Crystal record: MnMoF6 (R-3)

MnMoF6 was built from MnTiF6 (R-3; itself a constructed crystal) by replacing Ti by Mo.

r2SCAN: meta-GGA DFT (our DFT code), gave the structure
PBEsol: plane-wave DFT (our DFT code), relaxed for itself

Computing times, on virtual CPUs of a shared AMD EPYC server
Method | k-points | One run
r2SCAN (our DFT code) | 8×8×8 | 90 s on 1 CPU
PBEsol (our DFT code) | 8×8×8 | 58 s on 1 CPU
MVS (VASP) | 8×8×8 | not given
r2SCAN+rVV10 (our DFT code) | 8×8×8 | 93 s on 1 CPU
HSE06 (VASP) | 4×4×4 | not given
One run is the wall time to compute the 8-atom cell from scratch, at fixed geometry with those k-points, plus any analysis of its bands, orbitals and charges, which differs between methods.

r2SCAN often misses the gap of magnetic compounds like this one. The formation energy's elemental references include antiferromagnetic fcc Mn. Bulk MnMoF6 was computed with parallel spins. At its relaxed geometry under PBEsol, the lower of two antiparallel starts ends within 15 meV per magnetic atom, so the true order is left open.

The crystal is trigonal (R-3). Its primitive cell in JSON:
{"lattice_angstrom": [[2.6051, 1.504, 4.6806], [-2.6051, 1.504, 4.6806], [0.0, -3.0081, 4.6806]], "species": ["F", "F", "F", "F", "F", "F", "Mo", "Mn"], "fractional": [[0.1275, 0.3849, 0.7455], [0.8725, 0.6151, 0.2545], [0.3849, 0.7455, 0.1275], [0.6151, 0.2545, 0.8725], [0.7455, 0.1275, 0.3849], [0.2545, 0.8725, 0.6151], [0.5, 0.5, 0.5], [0.0, 0.0, 0.0]]}

Method | Formation energy (eV/atom) | Spin moment per atom (μB) | Volume per atom (Å³) | Bulk modulus (GPa)
r2SCAN | −2.777 | 0.88 | 13.75 | n/a
PBEsol | −2.350 | 0.88 | 14.27 | 15

It has no band gap in r2SCAN, and the states at the Fermi level are mainly Mo d. The machine-learned potential PET-OMat-S disagrees on the volume per atom, giving 16.17 Å³. The hybrid HSE06 in our DFT code has no result, as its electronic state failed the program's own checks. PBEsol+DMFT in the program w2dynamics has no result, as its self-consistent loop didn't settle.

At 0 K, r2SCAN finds it unstable, with imaginary vibration at the zone centre (down to 826i cm⁻¹), though PBEsol finds no imaginary vibration at the zone centre.